Relaxed structures from a DFT study of S substituting for Al at the Σ3 (112)[1-10] symmetric tilt grain boundary in CsCl-type NiAl

They can include metastable forms and reference structures, such as a clean host or a free molecule. Learned potentials proposed many of the starting structures, and made any amorphous part.

A periodic cell (Al87Ni88S), relaxed in r2SCAN with the first 24 atoms held:
176
Lattice="8.0999 4.9602 0 -8.0999 4.9602 0 0 0 25.9508" pbc="T T T"
Al -1.013 0.835 0
Ni -5.063 3.319 0
Ni -1.013 3.319 0
Ni 3.037 3.319 0
Al -5.063 5.794 0
Al -1.012 5.795 0
Al 3.037 5.795 0
Ni -1.012 8.279 0
Al -3.038 2.48 1.306
Al 1.012 2.48 1.306
Ni -7.088 4.926 1.26
Ni -3.038 4.926 1.26
Ni 1.012 4.926 1.26
Ni 5.063 4.926 1.26
Al -3.037 7.44 1.306
Al 1.012 7.44 1.306
Al -3.038 2.48 24.645
Al 1.012 2.48 24.645
Al -3.037 7.44 24.645
Al 1.012 7.44 24.645
Ni -7.088 4.926 24.691
Ni -3.038 4.926 24.691
Ni 1.012 4.926 24.691
Ni 5.063 4.926 24.691
Ni -1.013 1.651 2.358
Al -5.062 4.139 2.383
Al -1.013 4.141 2.388
Al 3.037 4.139 2.383
Ni -5.062 6.609 2.353
Ni -1.013 6.611 2.353
Ni 3.035 6.608 2.353
Al -1.013 9.102 2.381
Al 1.014 0.836 3.56
Ni -3.04 3.332 3.585
Ni 1.014 3.331 3.586
Ni 5.062 3.33 3.578
Al -3.036 5.794 3.562
Al 1.009 5.794 3.563
Al 5.06 5.796 3.56
Ni 1.011 8.291 3.579
Al -1.014 2.503 4.729
Al 3.041 2.496 4.726
Ni -5.06 4.98 4.731
Ni -1.013 4.986 4.745
Ni 3.032 4.98 4.73
Ni 7.086 4.985 4.727
Al -1.014 7.458 4.724
Al 3.033 7.456 4.726
Ni 1.017 1.683 5.883
Al -3.037 4.158 5.916
Al 1.01 4.158 5.916
Al 5.06 4.155 5.901
Ni -3.03 6.643 5.888
Ni 1.002 6.643 5.888
Ni 5.056 6.643 5.883
Al 1.013 9.116 5.901
Al -1.014 0.859 7.05
Ni -5.069 3.309 7.091
Ni -1.014 3.328 7.104
Ni 3.042 3.308 7.092
Al -5.058 5.797 7.057
Al -1.014 5.811 7.097
Al 3.032 5.796 7.058
Ni -1.013 8.283 7.079
Al -3.04 2.502 8.244
Al 1.013 2.503 8.245
Ni -7.086 4.981 8.216
Ni 5.059 4.98 8.217
Al -3.034 7.458 8.249
Al 1.007 7.458 8.249
Ni -3.047 4.976 8.253
Ni 1.02 4.977 8.253
Al -1.013 9.173 9.346
Ni -1.014 1.684 9.403
Al -5.092 4.139 9.416
Al 3.064 4.138 9.416
Al -1.013 4.172 9.433
Ni -5.071 6.604 9.382
Ni 3.043 6.604 9.382
Ni -1.013 6.641 9.495
Al 1.009 0.847 10.58
Ni -3.05 3.323 10.607
Ni 1.022 3.324 10.609
Al -3.095 5.769 10.594
Al 1.068 5.768 10.594
Al 5.064 5.808 10.579
Ni 5.114 3.319 10.665
Ni 0.958 8.277 10.666
S -1.015 7.583 11.508
Al -1.014 2.54 11.676
Al 3.027 2.505 11.665
Ni -5.085 5.012 11.726
Ni 3.059 5.012 11.727
Ni 7.087 5.024 11.699
Ni -1.012 5.135 11.74
Al 3.045 7.466 11.665
Ni 0.999 1.652 12.965
Al -3.03 4.132 12.976
Al 1.002 4.132 12.977
Al 5.018 4.15 13.002
Ni -3.202 6.573 13.022
Ni 1.173 6.573 13.02
Ni 5.072 6.612 12.964
Al 1.056 9.111 13.003
Al -1.014 7.378 14.103
Ni 7.086 4.949 14.227
Ni -1.014 4.954 14.247
Al -1.014 2.443 14.286
Al 3.003 2.471 14.29
Ni -5.063 4.979 14.259
Ni 3.036 4.979 14.26
Al 3.068 7.431 14.29
Ni -3.03 3.298 15.341
Ni 1.002 3.298 15.341
Ni 5.089 3.277 15.276
Ni 0.983 8.236 15.275
Al 1.003 0.803 15.362
Al -3.033 5.764 15.361
Al 1.005 5.764 15.361
Al 5.07 5.764 15.362
Al -5.076 4.109 16.537
Al -1.014 4.116 16.545
Al 3.048 4.109 16.537
Ni -1.014 6.595 16.513
Al -1.013 9.062 16.515
Ni -1.014 1.604 16.558
Ni -5.07 6.574 16.559
Ni 3.042 6.574 16.558
Al -3.037 2.456 17.704
Al 1.01 2.456 17.705
Ni -7.098 4.93 17.709
Ni -3.044 4.932 17.708
Ni 1.017 4.933 17.708
Ni 5.072 4.929 17.708
Al -3.033 7.417 17.683
Al 1.007 7.418 17.683
Ni -1.013 8.238 18.846
Al -1.013 0.806 18.888
Ni -5.071 3.271 18.851
Ni -1.013 3.281 18.863
Ni 3.045 3.272 18.852
Al -5.068 5.761 18.884
Al -1.013 5.769 18.866
Al 3.041 5.762 18.883
Al -3.042 4.129 20.038
Al 1.015 4.13 20.037
Al 5.065 4.128 20.037
Al 1.009 9.088 20.037
Ni 1.011 1.659 20.075
Ni -3.036 6.616 20.055
Ni 1.009 6.616 20.055
Ni 5.061 6.619 20.073
Al -1.014 2.479 21.226
Al 3.04 2.475 21.223
Ni -5.066 4.96 21.214
Ni -1.013 4.965 21.207
Ni 3.039 4.959 21.213
Ni 7.087 4.963 21.217
Al -1.013 7.437 21.219
Al 3.034 7.436 21.223
Al 1.013 0.821 22.391
Ni -3.04 3.318 22.367
Ni 1.014 3.318 22.367
Ni 5.064 3.318 22.367
Al -3.038 5.782 22.386
Al 1.012 5.782 22.386
Al 5.061 5.781 22.391
Ni 1.011 8.278 22.367
Ni -1.013 1.643 23.597
Al -5.063 4.133 23.566
Al -1.014 4.135 23.564
Al 3.038 4.133 23.566
Ni -5.062 6.602 23.597
Ni -1.013 6.604 23.593
Ni 3.036 6.602 23.596
Al -1.013 9.093 23.566

A periodic cell (Al87Ni88S), relaxed in r2SCAN with the first 24 atoms held:
176
Lattice="8.0999 4.9602 0 -8.0999 4.9602 0 0 0 25.9508" pbc="T T T"
Al -1.013 0.835 0
Ni -5.063 3.319 0
Ni -1.013 3.319 0
Ni 3.037 3.319 0
Al -5.063 5.794 0
Al -1.012 5.795 0
Al 3.037 5.795 0
Ni -1.012 8.279 0
Al -3.038 2.48 1.306
Al 1.012 2.48 1.306
Ni -7.088 4.926 1.26
Ni -3.038 4.926 1.26
Ni 1.012 4.926 1.26
Ni 5.063 4.926 1.26
Al -3.037 7.44 1.306
Al 1.012 7.44 1.306
Al -3.038 2.48 24.645
Al 1.012 2.48 24.645
Al -3.037 7.44 24.645
Al 1.012 7.44 24.645
Ni -7.088 4.926 24.691
Ni -3.038 4.926 24.691
Ni 1.012 4.926 24.691
Ni 5.063 4.926 24.691
Ni -1.013 1.647 2.352
Al -5.063 4.137 2.383
Al -1.013 4.137 2.383
Al 3.037 4.136 2.382
Ni -5.063 6.606 2.353
Ni -1.014 6.607 2.354
Ni 3.037 6.606 2.352
Al -1.012 9.097 2.383
Al 1.012 0.829 3.559
Ni -3.037 3.325 3.581
Ni 1.013 3.326 3.581
Ni 5.062 3.324 3.579
Al -3.038 5.788 3.559
Al 1.012 5.789 3.559
Al 5.062 5.788 3.558
Ni 1.012 8.286 3.582
Al -1.013 2.487 4.722
Al 3.037 2.488 4.724
Ni -5.064 4.972 4.731
Ni -1.013 4.972 4.733
Ni 3.036 4.972 4.729
Ni 7.087 4.972 4.73
Al -1.013 7.448 4.724
Al 3.037 7.447 4.722
Ni 1.013 1.674 5.88
Al -3.038 4.144 5.907
Al 1.014 4.146 5.909
Al 5.062 4.142 5.902
Ni -3.038 6.63 5.881
Ni 1.011 6.633 5.88
Ni 5.062 6.629 5.881
Al 1.01 9.106 5.909
Al -1.01 0.825 7.059
Ni -5.064 3.3 7.084
Ni -1.011 3.3 7.083
Ni 3.038 3.295 7.092
Al -5.065 5.784 7.06
Al -1.011 5.784 7.06
Al 3.035 5.785 7.059
Ni -1.014 8.256 7.092
Al -3.038 2.488 8.241
Al 1.011 2.481 8.245
Ni -7.09 4.958 8.243
Ni -3.038 4.963 8.234
Ni 1.014 4.959 8.243
Ni 5.062 4.958 8.216
Al -3.038 7.441 8.247
Al 1.012 7.442 8.244
Ni -1.012 1.646 9.386
Al -5.062 4.139 9.409
Al -1.014 4.139 9.41
Al 3.04 4.138 9.414
Ni -5.069 6.596 9.387
Ni -1.008 6.597 9.386
Ni 3.035 6.607 9.385
Al -1.016 9.099 9.413
Al 5.061 5.8 10.538
Al 1 0.822 10.596
Ni -3.038 3.325 10.626
Ni 1.011 3.312 10.611
Ni 5.063 3.304 10.574
Al -3.038 5.791 10.591
Al 1.024 5.782 10.595
Ni 1.013 8.272 10.612
Al -1.006 2.494 11.666
Al 3.032 2.472 11.66
Ni -5.069 4.994 11.713
Ni -1.005 4.994 11.714
Ni 3.049 5.002 11.706
Ni 7.072 4.999 11.707
Al -1.008 7.43 11.659
Al 3.03 7.455 11.666
Ni 0.993 1.642 12.969
Al -3.038 4.139 12.976
Al 1.027 4.129 12.976
Ni -3.039 6.579 12.967
Ni 1.027 6.602 12.97
Ni 5.06 6.62 12.954
Al 0.998 9.091 12.977
S 5.069 4.396 13.215
Ni -5.067 4.984 14.239
Ni -1.007 4.985 14.239
Ni 3.073 4.991 14.241
Ni 7.054 4.991 14.243
Al 3.004 2.444 14.276
Al -1.003 2.498 14.289
Al -0.981 7.405 14.278
Al 3.028 7.457 14.29
Ni -3.038 3.343 15.333
Ni 1.018 3.315 15.342
Ni 5.061 3.338 15.278
Ni 1.006 8.275 15.342
Al 0.997 0.82 15.356
Al -3.038 5.803 15.357
Al 1.028 5.78 15.356
Al 5.062 5.847 15.439
Al -5.066 4.143 16.543
Al -1.009 4.143 16.544
Al 3.041 4.139 16.545
Al -1.016 9.1 16.547
Ni -1.01 1.649 16.569
Ni -5.072 6.602 16.559
Ni -1.005 6.602 16.56
Ni 3.034 6.608 16.57
Al -3.038 2.5 17.72
Al 1.013 2.483 17.708
Ni -7.09 4.959 17.715
Ni -3.037 4.972 17.709
Ni 1.016 4.96 17.714
Ni 5.062 4.969 17.736
Al 1.011 7.443 17.708
Al -3.037 7.453 17.684
Al -1.009 0.828 18.895
Ni -5.066 3.303 18.866
Ni -1.008 3.303 18.867
Ni 3.043 3.297 18.859
Al -5.063 5.788 18.887
Al -1.013 5.788 18.887
Al 3.034 5.788 18.896
Ni -1.017 8.258 18.861
Al -3.038 4.149 20.043
Al 1.016 4.147 20.043
Al 5.062 4.145 20.048
Al 1.009 9.108 20.043
Ni 1.015 1.675 20.073
Ni -3.038 6.635 20.063
Ni 1.009 6.635 20.072
Ni 5.062 6.632 20.072
Al -1.012 2.489 21.229
Al 3.039 2.489 21.227
Ni -5.064 4.974 21.217
Ni -1.013 4.973 21.216
Ni 3.037 4.974 21.223
Ni 7.087 4.974 21.223
Al -1.014 7.449 21.227
Al 3.036 7.449 21.228
Al 1.013 0.83 22.392
Ni -3.038 3.326 22.368
Ni 1.013 3.327 22.37
Ni 5.062 3.326 22.372
Al -3.038 5.789 22.389
Al 1.012 5.79 22.392
Al 5.062 5.79 22.393
Ni 1.011 8.286 22.37
Ni -1.012 1.647 23.599
Al -5.063 4.138 23.567
Al -1.013 4.138 23.567
Al 3.037 4.137 23.57
Ni -5.062 6.607 23.598
Ni -1.014 6.607 23.597
Ni 3.037 6.608 23.599
Al -1.012 9.098 23.569

A periodic cell (Al87Ni88S), relaxed in r2SCAN with the first 24 atoms held:
176
Lattice="8.0999 4.9602 0 -8.0999 4.9602 0 0 0 25.9508" pbc="T T T"
Al -1.013 0.835 0
Ni -5.063 3.319 0
Ni -1.013 3.319 0
Ni 3.037 3.319 0
Al -5.063 5.794 0
Al -1.012 5.795 0
Al 3.037 5.795 0
Ni -1.012 8.279 0
Al -3.038 2.48 1.306
Al 1.012 2.48 1.306
Ni -7.088 4.926 1.26
Ni -3.038 4.926 1.26
Ni 1.012 4.926 1.26
Ni 5.063 4.926 1.26
Al -3.037 7.44 1.306
Al 1.012 7.44 1.306
Al -3.038 2.48 24.645
Al 1.012 2.48 24.645
Al -3.037 7.44 24.645
Al 1.012 7.44 24.645
Ni -7.088 4.926 24.691
Ni -3.038 4.926 24.691
Ni 1.012 4.926 24.691
Ni 5.063 4.926 24.691
Ni -1.013 1.644 2.354
Al -5.062 4.136 2.384
Al -1.014 4.135 2.384
Al 3.038 4.136 2.381
Ni -5.063 6.605 2.351
Ni -1.013 6.604 2.353
Ni 3.036 6.606 2.353
Al -1.013 9.096 2.381
Al 1.014 0.827 3.56
Ni -3.038 3.325 3.586
Ni 1.013 3.324 3.579
Ni 5.062 3.323 3.581
Al -3.038 5.787 3.562
Al 1.01 5.787 3.56
Al 5.061 5.789 3.56
Ni 1.011 8.284 3.579
Al -1.012 2.487 4.723
Al 3.037 2.485 4.721
Ni -5.062 4.97 4.734
Ni -1.015 4.97 4.734
Ni 3.034 4.972 4.728
Ni 7.09 4.972 4.728
Al -1.014 7.446 4.721
Al 3.036 7.447 4.724
Ni 1.015 1.669 5.885
Al -3.039 4.148 5.925
Al 1.011 4.142 5.905
Al 5.062 4.152 5.9
Ni -3.039 6.636 5.883
Ni 1.008 6.629 5.885
Ni 5.062 6.635 5.885
Al 1.013 9.102 5.905
Al -1.012 0.823 7.058
Ni -5.074 3.284 7.087
Ni -1.002 3.285 7.086
Ni 3.035 3.299 7.075
Al -5.065 5.779 7.064
Al -1.012 5.779 7.064
Al 3.035 5.782 7.058
Ni -1.011 8.26 7.074
Al -3.038 2.482 8.244
Ni -7.106 4.94 8.237
Ni 1.029 4.94 8.238
Ni 5.062 4.983 8.232
Al -3.038 7.493 8.216
Al 1.042 2.457 8.253
Ni -3.038 4.993 8.275
Al 0.981 7.418 8.253
Ni -0.999 1.632 9.393
Al -5.121 4.09 9.379
Al -0.956 4.091 9.379
Al 3.041 4.131 9.412
Ni -5.022 6.584 9.413
Ni -1.055 6.585 9.412
Ni 3.021 6.591 9.392
Al -1.017 9.092 9.412
S -3.04 5.537 10.467
Al 1.035 0.826 10.597
Ni -3.037 3.319 10.645
Ni 1.016 3.314 10.627
Ni 5.063 3.4 10.613
Al 0.988 5.787 10.597
Al 5.062 5.803 10.589
Ni 1.007 8.275 10.626
Al -1.007 2.49 11.676
Al 3.045 2.533 11.692
Ni -4.961 5.041 11.67
Ni -1.114 5.04 11.671
Ni 3.023 5.019 11.713
Ni 7.101 5.018 11.714
Al -1.021 7.492 11.692
Al 3.03 7.451 11.675
Ni 1.007 1.674 12.976
Al 5.061 4.128 12.978
Al 0.981 4.16 12.962
Ni 1.012 6.634 12.976
Ni 5.06 6.602 12.973
Al 1.04 9.119 12.962
Al -3.039 4.104 13.053
Ni -3.041 6.61 13.052
Ni -5.059 5.01 14.224
Ni -1.02 5.01 14.225
Ni 3.031 5.003 14.229
Ni 7.09 5.004 14.23
Al -1.019 2.488 14.29
Al 3.038 2.496 14.296
Al 3.039 7.448 14.289
Al -1.017 7.456 14.295
Ni 1.003 3.339 15.319
Ni 1.018 8.299 15.319
Al 1.013 0.843 15.358
Ni -3.04 3.31 15.373
Ni 5.061 3.332 15.354
Al -3.039 5.794 15.384
Al 1.008 5.803 15.358
Al 5.061 5.79 15.36
Al -5.066 4.147 16.541
Al -1.012 4.147 16.54
Al 3.03 4.147 16.539
Al -1.008 9.107 16.54
Ni -1.014 1.647 16.561
Ni -5.066 6.609 16.567
Ni -1.012 6.609 16.566
Ni 3.036 6.607 16.56
Al -3.039 2.479 17.716
Al 1.009 2.491 17.7
Ni -7.086 4.969 17.711
Ni -3.039 4.954 17.723
Ni 1.01 4.969 17.711
Ni 5.061 4.955 17.709
Al -3.039 7.443 17.71
Al 1.013 7.451 17.7
Al -1.014 0.828 18.889
Ni -5.065 3.301 18.864
Ni -1.013 3.301 18.864
Ni 3.035 3.301 18.861
Al -5.064 5.789 18.892
Al -1.013 5.789 18.892
Al 3.036 5.788 18.889
Ni -1.012 8.261 18.862
Al -3.039 4.145 20.047
Al 5.061 4.146 20.042
Al 1.012 4.151 20.042
Al 1.011 9.111 20.042
Ni 1.01 1.679 20.069
Ni -3.038 6.632 20.072
Ni 1.012 6.639 20.069
Ni 5.061 6.632 20.073
Al -1.014 2.49 21.228
Al 3.036 2.49 21.227
Ni -5.064 4.975 21.22
Ni -1.014 4.974 21.22
Ni 3.037 4.974 21.218
Ni 7.086 4.974 21.218
Al 3.037 7.45 21.228
Al -1.013 7.45 21.227
Al 1.011 0.83 22.39
Ni -3.038 3.327 22.372
Ni 1.012 3.327 22.369
Ni 5.062 3.325 22.37
Al -3.038 5.79 22.392
Al 1.013 5.791 22.391
Al 5.061 5.789 22.392
Ni 1.012 8.287 22.369
Ni -1.013 1.646 23.598
Al -5.064 4.137 23.569
Al -1.013 4.138 23.569
Al 3.037 4.138 23.568
Ni -5.063 6.607 23.598
Ni -1.012 6.607 23.597
Ni 3.037 6.608 23.598
Al -1.013 9.098 23.567

A periodic cell (Al87Ni88S), relaxed in r2SCAN with the first 24 atoms held:
176
Lattice="8.0999 4.9602 0 -8.0999 4.9602 0 0 0 25.9508" pbc="T T T"
Al -1.013 0.835 0
Ni -5.063 3.319 0
Ni -1.013 3.319 0
Ni 3.037 3.319 0
Al -5.063 5.794 0
Al -1.012 5.795 0
Al 3.037 5.795 0
Ni -1.012 8.279 0
Al -3.038 2.48 1.306
Al 1.012 2.48 1.306
Ni -7.088 4.926 1.26
Ni -3.038 4.926 1.26
Ni 1.012 4.926 1.26
Ni 5.063 4.926 1.26
Al -3.037 7.44 1.306
Al 1.012 7.44 1.306
Al -3.038 2.48 24.645
Al 1.012 2.48 24.645
Al -3.037 7.44 24.645
Al 1.012 7.44 24.645
Ni -7.088 4.926 24.691
Ni -3.038 4.926 24.691
Ni 1.012 4.926 24.691
Ni 5.063 4.926 24.691
Ni -1.014 1.642 2.353
Al -5.064 4.136 2.385
Al -1.013 4.134 2.383
Al 3.038 4.136 2.385
Ni -5.063 6.606 2.352
Ni -1.013 6.602 2.355
Ni 3.037 6.606 2.351
Al -1.013 9.092 2.38
Al 1.014 0.825 3.559
Ni -3.04 3.323 3.582
Ni 1.015 3.323 3.581
Ni 5.062 3.322 3.586
Al -3.04 5.784 3.558
Al 1.014 5.783 3.558
Al 5.06 5.784 3.559
Ni 1.012 8.283 3.586
Al -1.013 2.487 4.715
Al 3.036 2.48 4.727
Ni -5.067 4.965 4.74
Ni -1.013 4.968 4.736
Ni 3.041 4.965 4.742
Ni 7.087 4.962 4.719
Al -1.013 7.439 4.728
Al 3.038 7.441 4.726
Ni 1.01 1.667 5.878
Al -3.041 4.137 5.911
Al 1.015 4.136 5.911
Al 5.061 4.134 5.921
Ni -3.051 6.614 5.875
Ni 1.024 6.615 5.873
Ni 5.061 6.628 5.878
Al 1.014 9.095 5.919
Al -1.015 0.838 7.01
Ni -5.054 3.27 7.098
Ni -1.013 3.294 7.086
Ni 3.027 3.27 7.098
Al -5.086 5.759 7.078
Al -1.013 5.776 7.065
Al 3.06 5.758 7.078
Ni -1.011 8.242 7.052
Ni -3.046 4.93 8.241
Ni 1.021 4.928 8.244
Al -3.044 7.402 8.229
Al 1.019 7.395 8.225
Al -3.037 2.467 8.255
Al 1.012 2.466 8.255
Ni -7.147 4.926 8.273
Ni 5.114 4.931 8.271
Ni -1.016 1.601 9.399
Al -5.073 4.141 9.417
Al -1.013 4.111 9.414
Al 3.051 4.139 9.417
Ni -1.014 6.535 9.388
Ni -5.056 6.606 9.4
Ni 3.028 6.607 9.399
S -0.972 9.274 9.53
Al 1.071 0.877 10.634
Ni -3.047 3.328 10.636
Ni 1.022 3.33 10.636
Ni 5.088 3.333 10.611
Al -3.031 5.793 10.591
Al 1.004 5.795 10.591
Al 5.005 5.83 10.631
Ni 0.975 8.298 10.604
Al -1.014 2.471 11.683
Al 3.07 2.513 11.676
Ni -5.044 5.018 11.724
Ni -1.012 4.956 11.716
Ni 3.017 5.02 11.725
Ni 7.087 4.958 11.662
Al -1.017 7.379 11.698
Al 3.003 7.474 11.674
Ni 1.019 1.664 12.99
Al -3.038 4.141 12.987
Al 1.011 4.142 12.988
Al 5.059 4.142 12.977
Ni -3.039 6.614 12.991
Ni 1.007 6.614 12.99
Ni 5.05 6.623 12.99
Al 1.015 9.102 12.977
Ni -5.067 5.012 14.243
Ni -1.015 5.033 14.238
Ni 3.039 5.012 14.243
Ni 7.086 5.037 14.197
Al -1.014 2.522 14.292
Al 3.038 2.499 14.289
Al -1.014 7.477 14.295
Al 3.034 7.46 14.288
Ni -3.042 3.336 15.338
Ni 1.014 3.336 15.339
Ni 5.061 3.338 15.333
Ni 1.011 8.3 15.332
Al 1.008 0.845 15.363
Al -3.04 5.805 15.37
Al 1.012 5.806 15.369
Al 5.065 5.805 15.363
Al -5.065 4.152 16.543
Al -1.014 4.158 16.542
Al 3.038 4.152 16.544
Al -1.014 9.122 16.53
Ni -1.014 1.66 16.559
Ni -5.068 6.614 16.566
Ni -1.014 6.623 16.562
Ni 3.039 6.614 16.565
Al -3.037 2.494 17.706
Al 1.01 2.494 17.706
Ni -7.09 4.97 17.713
Ni -3.04 4.97 17.718
Ni 1.013 4.971 17.718
Ni 5.064 4.97 17.713
Al -3.039 7.455 17.705
Al 1.012 7.455 17.704
Al -1.013 0.837 18.888
Ni -5.062 3.305 18.863
Ni -1.013 3.31 18.865
Ni 3.036 3.305 18.863
Al -5.065 5.794 18.891
Al -1.014 5.797 18.89
Al 3.038 5.794 18.891
Ni -1.013 8.271 18.856
Al -3.039 4.154 20.044
Al 1.012 4.154 20.044
Al 5.062 4.153 20.042
Al 1.011 9.113 20.042
Ni 1.011 1.681 20.071
Ni -3.04 6.641 20.071
Ni 1.012 6.641 20.07
Ni 5.062 6.642 20.071
Al -1.013 2.494 21.228
Al 3.037 2.493 21.228
Ni -5.065 4.977 21.219
Ni -1.014 4.979 21.219
Ni 3.037 4.978 21.219
Ni 7.087 4.979 21.217
Al -1.014 7.455 21.225
Al 3.037 7.453 21.228
Al 1.011 0.832 22.391
Ni -3.038 3.329 22.37
Ni 1.012 3.329 22.371
Ni 5.062 3.329 22.369
Al -3.039 5.793 22.392
Al 1.012 5.793 22.391
Al 5.062 5.792 22.391
Ni 1.012 8.289 22.369
Ni -1.013 1.649 23.598
Al -5.063 4.139 23.568
Al -1.013 4.14 23.568
Al 3.037 4.139 23.568
Ni -5.063 6.609 23.598
Ni -1.012 6.608 23.597
Ni 3.038 6.609 23.598
Al -1.013 9.099 23.567

A slab (Al87Ni88S), relaxed in r2SCAN with the first 24 atoms held:
176
Lattice="8.0999 4.9602 0 -8.0999 4.9602 0 0 0 37.57" pbc="T T F"
Al -3.037 2.486 18.064
Al 1.013 2.486 18.064
Ni -7.087 4.933 18.107
Ni -3.037 4.933 18.107
Ni 1.013 4.933 18.107
Ni 5.063 4.933 18.107
Al -3.037 7.446 18.064
Al 1.013 7.446 18.064
Al -1.012 0.849 19.371
Ni -5.062 3.335 19.375
Ni -1.012 3.335 19.375
Ni 3.038 3.335 19.375
Al -5.062 5.809 19.371
Al -1.012 5.809 19.371
Al 3.038 5.809 19.371
Ni -1.012 8.295 19.375
Ni -7.087 4.955 20.629
Ni -3.037 4.955 20.629
Ni 1.013 4.955 20.629
Ni 5.063 4.955 20.629
Al -3.037 2.508 20.678
Al 1.013 2.507 20.678
Al -3.037 7.468 20.678
Al 1.013 7.468 20.678
Al -3.039 4.103 6.503
Al 1.011 4.103 6.503
Al 5.061 4.103 6.503
Al 1.011 9.063 6.503
Ni 1.011 1.574 6.651
Ni -3.039 6.534 6.651
Ni 1.011 6.534 6.651
Ni 5.061 6.534 6.651
Al -1.014 2.479 7.501
Al 3.036 2.479 7.501
Al -1.014 7.439 7.501
Al 3.036 7.439 7.501
Ni -5.064 4.981 7.604
Ni -1.014 4.981 7.604
Ni 3.035 4.981 7.604
Ni 7.085 4.981 7.604
Al 1.012 0.806 8.839
Ni -3.038 3.287 8.804
Ni 1.012 3.287 8.804
Ni 5.062 3.286 8.804
Al -3.038 5.767 8.839
Al 1.012 5.767 8.839
Al 5.062 5.767 8.839
Ni 1.012 8.247 8.804
Ni -1.013 1.682 9.945
Al -5.063 4.146 9.934
Al -1.013 4.146 9.934
Al 3.037 4.146 9.934
Ni -5.063 6.642 9.945
Ni -1.013 6.642 9.946
Ni 3.037 6.642 9.945
Al -1.013 9.106 9.935
Al -3.038 2.472 11.135
Al 1.012 2.472 11.135
Ni -7.087 4.943 11.144
Ni -3.038 4.943 11.144
Ni 1.012 4.942 11.144
Ni 5.062 4.943 11.144
Al -3.038 7.432 11.135
Al 1.012 7.432 11.135
Al -1.012 0.829 12.291
Ni -5.062 3.303 12.279
Ni -1.012 3.302 12.278
Ni 3.038 3.303 12.279
Al -5.062 5.789 12.291
Al -1.012 5.789 12.292
Al 3.038 5.789 12.291
Ni -1.012 8.262 12.279
Ni 1.013 1.665 13.48
Al -3.037 4.139 13.465
Al 1.013 4.139 13.465
Al 5.063 4.139 13.465
Ni -3.037 6.625 13.48
Ni 1.013 6.625 13.48
Ni 5.063 6.625 13.48
Al 1.013 9.1 13.465
Al -1.012 2.483 14.644
Al 3.038 2.483 14.644
Ni -5.062 4.967 14.627
Ni -1.012 4.967 14.628
Ni 3.038 4.967 14.627
Ni 7.088 4.967 14.627
Al -1.012 7.443 14.644
Al 3.038 7.444 14.644
Al 1.013 0.83 15.806
Ni -3.037 3.326 15.788
Ni 1.013 3.326 15.788
Ni 5.063 3.326 15.788
Al -3.037 5.79 15.806
Al 1.013 5.79 15.806
Al 5.063 5.79 15.806
Ni 1.014 8.286 15.788
Ni -1.012 1.651 17.018
Al -5.062 4.141 16.985
Al -1.012 4.141 16.985
Al 3.038 4.141 16.985
Ni -5.062 6.611 17.017
Ni -1.012 6.61 17.018
Ni 3.038 6.611 17.017
Al -1.012 9.101 16.985
Ni -1.012 1.671 21.722
Ni -5.061 6.626 21.723
Ni -1.012 6.629 21.723
Ni 3.037 6.626 21.723
Al -5.062 4.158 21.755
Al -1.012 4.162 21.761
Al 3.038 4.158 21.755
Al -1.012 9.12 21.755
Al 1.013 0.85 22.932
Al -3.034 5.811 22.937
Al 1.01 5.811 22.937
Al 5.063 5.81 22.932
Ni -3.039 3.347 22.956
Ni 1.016 3.347 22.957
Ni 5.065 3.347 22.954
Ni 1.011 8.307 22.955
Al -1.012 2.508 24.089
Al 3.044 2.501 24.09
Ni -5.061 4.988 24.099
Ni -1.011 4.993 24.121
Ni 3.037 4.988 24.099
Ni 7.088 4.992 24.099
Al -1.012 7.462 24.093
Al 3.033 7.461 24.09
Ni 1.015 1.689 25.266
Al -3.039 4.167 25.286
Al 1.015 4.167 25.286
Al 5.064 4.164 25.28
Ni -3.031 6.644 25.287
Ni 1.007 6.644 25.286
Ni 5.062 6.649 25.266
Al 1.013 9.124 25.28
Al -1.012 0.864 26.416
Ni -5.069 3.311 26.432
Ni -1.012 3.333 26.432
Ni 3.045 3.31 26.432
Al -5.066 5.803 26.427
Al 3.042 5.803 26.427
Ni -1.012 8.272 26.43
Al -1.012 5.822 26.483
Al -3.038 2.515 27.63
Al 1.014 2.515 27.63
Ni -7.09 5.008 27.609
Ni -3.059 5.002 27.618
Ni 1.036 5.002 27.619
Ni 5.066 5.008 27.61
Al -3.029 7.469 27.64
Al 1.005 7.469 27.64
Al -5.097 4.119 28.745
Al 3.072 4.119 28.745
Al -1.012 4.156 28.727
Ni -5.065 6.606 28.749
Ni 3.041 6.606 28.749
Al -1.012 9.151 28.666
Ni -1.012 1.666 28.763
Ni -1.012 6.693 28.956
Ni -3.044 3.342 29.957
Ni 1.018 3.342 29.958
Ni 5.128 3.324 30.001
Al -3.077 5.769 30.029
Al 1.052 5.769 30.029
Ni 0.947 8.284 30.002
Al 1.02 0.852 30.053
Al 5.055 5.812 30.054
Ni -5.071 4.901 30.93
Ni -1.013 4.862 30.906
Ni 3.046 4.901 30.93
Ni 7.088 4.88 30.888
S -1.013 7.577 31.045
Al -1.013 2.469 31.052
Al 3.035 2.469 31.063
Al 3.041 7.428 31.064
